Relaxed structures: Im-3m Mo(100) on Fm-3m SrTe(100)

9 cells of Mo(100) on 4 of SrTe(100), with [010] along [011]; the film is strained by +0.0% and +0.0% in the plane and +0.1% along its normal. The learned potential PET-MAD placed the film on the substrate, for up to three pairs of terminations. DFT then relaxed up to 6 Å on each side of the interface, with the rest of the substrate held and the rest of the film rigid, and the same atoms of each slab alone.

The interface (Mo72Sr24Te24), relaxed in r2SCAN+rVV10:
120
Lattice="9.446 0 0 0 9.446 0 0 0 43.2" pbc="T T F"
Te 0.004 0.004 6.541
Te 4.727 0.004 6.541
Te 0.004 4.727 6.541
Te 4.727 4.727 6.541
Sr 2.368 2.364 6.667
Sr 7.091 2.364 6.667
Sr 2.368 7.087 6.667
Sr 7.091 7.087 6.667
Sr 0.007 0.005 9.882
Sr 4.73 0.005 9.882
Te 2.365 2.365 9.925
Te 7.088 2.365 9.925
Sr 0.007 4.728 9.882
Sr 4.73 4.728 9.882
Te 2.365 7.089 9.925
Te 7.088 7.089 9.925
Te 0 0 13.232
Te 4.723 0 13.232
Sr 2.361 2.361 13.232
Sr 7.085 2.361 13.232
Te 0 4.723 13.232
Te 4.723 4.723 13.232
Sr 2.361 7.085 13.232
Sr 7.085 7.085 13.232
Sr 0 0 16.572
Sr 4.723 0 16.572
Te 2.361 2.361 16.572
Te 7.085 2.361 16.572
Sr 0 4.723 16.572
Sr 4.723 4.723 16.572
Te 2.361 7.085 16.572
Te 7.085 7.085 16.572
Sr 2.362 7.084 19.831
Te 4.734 0.009 19.895
Te 9.436 0.01 19.894
Sr 2.362 2.361 19.929
Sr 7.085 2.361 19.937
Te 4.734 4.712 19.895
Te 9.436 4.712 19.895
Sr 7.085 7.083 19.929
Te 2.36 7.084 23.072
Sr 0.075 4.792 23.197
Sr 4.648 4.796 23.2
Sr 0.072 9.371 23.195
Sr 4.651 9.368 23.197
Te 2.364 2.358 23.297
Te 7.086 7.08 23.297
Te 7.086 2.358 23.823
Mo 2.364 0.936 25.878
Mo 2.363 3.774 25.879
Mo 2.365 7.078 25.866
Mo 5.668 7.079 25.879
Mo 8.508 7.078 25.878
Mo 5.625 0.891 26.012
Mo 8.55 0.891 26.012
Mo 5.624 3.818 26.012
Mo 8.552 3.818 26.012
Mo 0.791 5.503 27.259
Mo 3.939 5.504 27.258
Mo 0.791 8.652 27.259
Mo 3.939 8.651 27.258
Mo 0.805 2.354 27.374
Mo 3.925 2.354 27.374
Mo 7.088 5.518 27.373
Mo 7.088 8.637 27.374
Mo 7.088 2.355 27.503
Mo 2.365 7.077 28.917
Mo 2.365 0.759 28.952
Mo 5.491 0.758 29.004
Mo 8.685 0.757 29.004
Mo 2.365 3.95 28.952
Mo 5.491 3.951 29.004
Mo 8.685 3.951 29.004
Mo 5.492 7.077 28.953
Mo 8.684 7.077 28.952
Mo 0.799 2.354 30.502
Mo 3.931 2.354 30.501
Mo 7.088 2.354 30.525
Mo 0.799 5.511 30.475
Mo 3.931 5.511 30.475
Mo 7.088 5.511 30.501
Mo 0.799 8.643 30.475
Mo 3.931 8.643 30.475
Mo 7.088 8.643 30.501
Mo 2.365 0.779 32.093
Mo 5.514 0.779 32.093
Mo 8.662 0.779 32.093
Mo 2.365 3.928 32.093
Mo 5.514 3.928 32.093
Mo 8.662 3.928 32.093
Mo 2.365 7.077 32.093
Mo 5.514 7.077 32.093
Mo 8.662 7.077 32.093
Mo 0.793 2.355 33.625
Mo 3.941 2.355 33.625
Mo 7.09 2.355 33.625
Mo 0.793 5.503 33.625
Mo 3.941 5.503 33.625
Mo 7.09 5.503 33.625
Mo 0.793 8.652 33.625
Mo 3.941 8.652 33.625
Mo 7.09 8.652 33.625
Mo 2.368 0.78 35.285
Mo 5.516 0.78 35.285
Mo 8.665 0.78 35.285
Mo 2.368 3.928 35.285
Mo 5.516 3.928 35.285
Mo 8.665 3.928 35.285
Mo 2.368 7.077 35.285
Mo 5.516 7.077 35.285
Mo 8.665 7.077 35.285
Mo 0.8 2.359 36.638
Mo 3.949 2.359 36.638
Mo 7.098 2.359 36.638
Mo 0.8 5.507 36.638
Mo 3.949 5.507 36.638
Mo 7.098 5.507 36.638
Mo 0.8 8.656 36.638
Mo 3.949 8.656 36.638
Mo 7.098 8.656 36.638

The strained slab of Im-3m Mo(100) alone (Mo72), relaxed in r2SCAN+rVV10:
72
Lattice="9.446 0 0 0 9.446 0 0 0 24" pbc="T T F"
Mo 5.368 0.618 6.675
Mo 8.655 0.779 6.712
Mo 2.519 0.917 6.675
Mo 2.219 3.766 6.675
Mo 5.507 3.927 6.712
Mo 8.816 4.066 6.675
Mo 8.517 6.915 6.675
Mo 2.358 7.076 6.712
Mo 5.667 7.215 6.675
Mo 7.087 2.346 8.037
Mo 3.939 5.495 8.037
Mo 0.79 8.644 8.037
Mo 0.772 2.327 8.094
Mo 3.958 2.364 8.094
Mo 0.809 5.513 8.095
Mo 7.069 5.476 8.095
Mo 3.921 8.624 8.095
Mo 7.106 8.661 8.094
Mo 2.358 0.765 9.695
Mo 5.519 0.778 9.695
Mo 8.662 0.772 9.723
Mo 2.371 3.926 9.695
Mo 5.513 3.921 9.723
Mo 8.656 3.914 9.695
Mo 2.364 7.07 9.723
Mo 5.507 7.062 9.695
Mo 8.668 7.076 9.695
Mo 0.789 2.345 11.233
Mo 3.939 2.346 11.233
Mo 7.087 2.346 11.219
Mo 0.79 5.495 11.232
Mo 3.938 5.495 11.219
Mo 7.087 5.494 11.232
Mo 0.79 8.643 11.219
Mo 3.938 8.643 11.233
Mo 7.087 8.643 11.232
Mo 2.364 0.772 12.826
Mo 5.512 0.772 12.826
Mo 8.661 0.772 12.826
Mo 2.364 3.92 12.826
Mo 5.512 3.92 12.826
Mo 8.661 3.92 12.826
Mo 2.364 7.069 12.826
Mo 5.512 7.069 12.826
Mo 8.661 7.069 12.826
Mo 0.792 2.347 14.358
Mo 3.94 2.347 14.358
Mo 7.089 2.347 14.358
Mo 0.792 5.496 14.358
Mo 3.94 5.496 14.358
Mo 7.089 5.496 14.358
Mo 0.792 8.644 14.358
Mo 3.94 8.644 14.358
Mo 7.089 8.644 14.358
Mo 2.367 0.772 16.018
Mo 5.515 0.772 16.018
Mo 8.664 0.772 16.018
Mo 2.367 3.921 16.018
Mo 5.515 3.921 16.018
Mo 8.664 3.921 16.018
Mo 2.367 7.069 16.018
Mo 5.515 7.069 16.018
Mo 8.664 7.069 16.018
Mo 0.799 2.351 17.371
Mo 3.948 2.351 17.371
Mo 7.096 2.351 17.371
Mo 0.799 5.5 17.371
Mo 3.948 5.5 17.371
Mo 7.096 5.5 17.371
Mo 0.799 8.648 17.371
Mo 3.948 8.648 17.371
Mo 7.096 8.648 17.371
